Relaxed structures: I4/mmm Mn3Ga(100) on Fm-3m Cu(110)

2 cells of Mn3Ga(100) on 6 of Cu(110), with [001] along [001]; the film is strained by −0.4% and −1.9% in the plane and +1.3% along its normal. The learned potential PET-MAD placed the film on the substrate, for up to three pairs of terminations. DFT then relaxed up to 6 Å on each side of the interface, with the rest of the substrate held and the rest of the film rigid, and the same atoms of each slab alone.

The interface (60 Cu, 14 Ga and 42 Mn atoms), relaxed in r2SCAN+rVV10:
116
Lattice="0 7.1388 0 -7.5718 0 0 0 0 38.4" pbc="T T F"
Cu -6.306 1.783 6.849
Cu -3.782 1.783 6.849
Cu -1.258 1.783 6.849
Cu -6.306 5.352 6.849
Cu -3.782 5.352 6.849
Cu -1.258 5.352 6.849
Cu -7.568 3.568 7.984
Cu -5.044 3.568 7.984
Cu -2.52 3.568 7.984
Cu -7.568 7.137 7.984
Cu -5.044 7.137 7.984
Cu -2.52 7.137 7.984
Cu -6.305 1.785 9.282
Cu -3.781 1.785 9.282
Cu -1.257 1.785 9.282
Cu -6.305 5.354 9.282
Cu -3.781 5.354 9.282
Cu -1.257 5.354 9.282
Cu -7.57 0 10.517
Cu -5.046 0 10.517
Cu -2.523 0 10.517
Cu -7.57 3.569 10.517
Cu -5.046 3.569 10.517
Cu -2.523 3.569 10.517
Cu -6.31 1.785 11.755
Cu -3.786 1.785 11.755
Cu -1.262 1.785 11.755
Cu -6.31 5.354 11.755
Cu -3.786 5.354 11.755
Cu -1.262 5.354 11.755
Cu -7.57 0.003 13.022
Cu -5.052 0.002 13.025
Cu -2.526 0.003 13.015
Cu -7.571 3.572 13.025
Cu -5.052 3.572 13.028
Cu -2.526 3.572 13.023
Cu -6.311 1.791 14.292
Cu -3.797 1.792 14.275
Cu -1.259 1.792 14.27
Cu -6.311 5.357 14.293
Cu -3.797 5.357 14.274
Cu -1.258 5.357 14.27
Cu -5.053 0.008 15.536
Cu -2.529 0.008 15.49
Cu -0.002 0.008 15.523
Cu -7.567 3.576 15.539
Cu -5.055 3.577 15.549
Cu -2.529 3.577 15.514
Cu -3.79 1.801 16.813
Cu -1.265 1.803 16.799
Cu -3.791 5.358 16.81
Cu -1.263 5.355 16.796
Cu -6.31 1.785 16.862
Cu -6.31 5.38 16.861
Cu -2.511 0.004 17.932
Cu -4.99 0.017 18.013
Cu -0.054 0.016 17.985
Cu -5.029 3.585 18.027
Cu -2.527 3.58 17.982
Cu -0.04 3.584 18.007
Mn -4.387 1.807 19.816
Mn -0.795 1.795 19.774
Mn -4.373 5.388 19.808
Mn -0.808 5.399 19.767
Mn -6.358 0.026 20.086
Ga -6.368 3.607 20.086
Mn -2.608 0.038 20.294
Ga -2.588 3.595 20.307
Ga -4.497 0.035 22.027
Ga -0.681 0.035 22.009
Mn -6.376 1.812 21.986
Mn -4.507 3.604 21.986
Mn -0.666 3.604 21.98
Mn -6.376 5.397 21.986
Mn -2.586 5.4 22.047
Mn -2.586 1.807 22.053
Mn -6.375 0.036 23.914
Mn -2.585 0.036 23.923
Mn -4.478 1.829 23.933
Mn -0.695 1.826 23.931
Ga -6.374 3.606 23.924
Ga -2.585 3.606 23.925
Mn -4.478 5.383 23.933
Mn -0.695 5.385 23.93
Ga -4.479 0.036 25.838
Ga -0.694 0.036 25.838
Mn -6.372 1.821 25.838
Mn -2.587 1.821 25.838
Mn -4.479 3.606 25.838
Mn -0.694 3.606 25.838
Mn -6.372 5.39 25.838
Mn -2.587 5.39 25.838
Mn -6.372 0.036 27.764
Mn -2.587 0.036 27.764
Mn -4.479 1.821 27.764
Mn -0.694 1.821 27.764
Ga -6.372 3.606 27.764
Ga -2.587 3.606 27.764
Mn -4.479 5.39 27.764
Mn -0.694 5.39 27.764
Ga -4.479 0.036 29.69
Ga -0.694 0.036 29.69
Mn -6.372 1.821 29.69
Mn -2.587 1.821 29.69
Mn -4.479 3.606 29.69
Mn -0.694 3.606 29.69
Mn -6.372 5.39 29.69
Mn -2.587 5.39 29.69
Mn -6.372 0.036 31.616
Mn -2.587 0.036 31.616
Mn -4.479 1.821 31.616
Mn -0.694 1.821 31.616
Ga -6.372 3.606 31.616
Ga -2.587 3.606 31.616
Mn -4.479 5.39 31.616
Mn -0.694 5.39 31.616

The strained slab of I4/mmm Mn3Ga(100) alone (14 Ga and 42 Mn atoms), relaxed in r2SCAN+rVV10:
56
Lattice="0 7.1388 0 -7.5718 0 0 0 0 25.6" pbc="T T F"
Mn -4.477 1.829 6.963
Mn -0.691 1.829 6.963
Ga -6.37 3.616 7.006
Ga -2.584 3.616 7.006
Mn -4.477 5.402 6.963
Mn -0.691 5.402 6.963
Mn -6.37 0.046 7.059
Mn -2.584 0.046 7.059
Mn -4.477 3.616 8.921
Mn -0.691 3.616 8.921
Ga -4.477 0.046 8.979
Ga -0.691 0.046 8.979
Mn -6.37 1.831 8.975
Mn -2.584 1.831 8.975
Mn -6.37 5.4 8.975
Mn -2.584 5.4 8.975
Mn -6.37 0.046 10.873
Mn -2.584 0.046 10.873
Mn -4.477 1.837 10.893
Mn -0.691 1.837 10.893
Ga -6.37 3.615 10.884
Ga -2.584 3.615 10.884
Mn -4.477 5.393 10.893
Mn -0.691 5.393 10.893
Ga -4.477 0.046 12.8
Ga -0.691 0.046 12.8
Mn -6.37 1.83 12.8
Mn -2.584 1.83 12.8
Mn -4.477 3.615 12.8
Mn -0.691 3.615 12.8
Mn -6.37 5.4 12.8
Mn -2.584 5.4 12.8
Mn -6.37 0.046 14.726
Mn -2.584 0.046 14.726
Mn -4.477 1.83 14.726
Mn -0.691 1.83 14.726
Ga -6.37 3.615 14.726
Ga -2.584 3.615 14.726
Mn -4.477 5.4 14.726
Mn -0.691 5.4 14.726
Ga -4.477 0.046 16.652
Ga -0.691 0.046 16.652
Mn -6.37 1.83 16.652
Mn -2.584 1.83 16.652
Mn -4.477 3.615 16.652
Mn -0.691 3.615 16.652
Mn -6.37 5.4 16.652
Mn -2.584 5.4 16.652
Mn -6.37 0.046 18.578
Mn -2.584 0.046 18.578
Mn -4.477 1.83 18.578
Mn -0.691 1.83 18.578
Ga -6.37 3.615 18.578
Ga -2.584 3.615 18.578
Mn -4.477 5.4 18.578
Mn -0.691 5.4 18.578
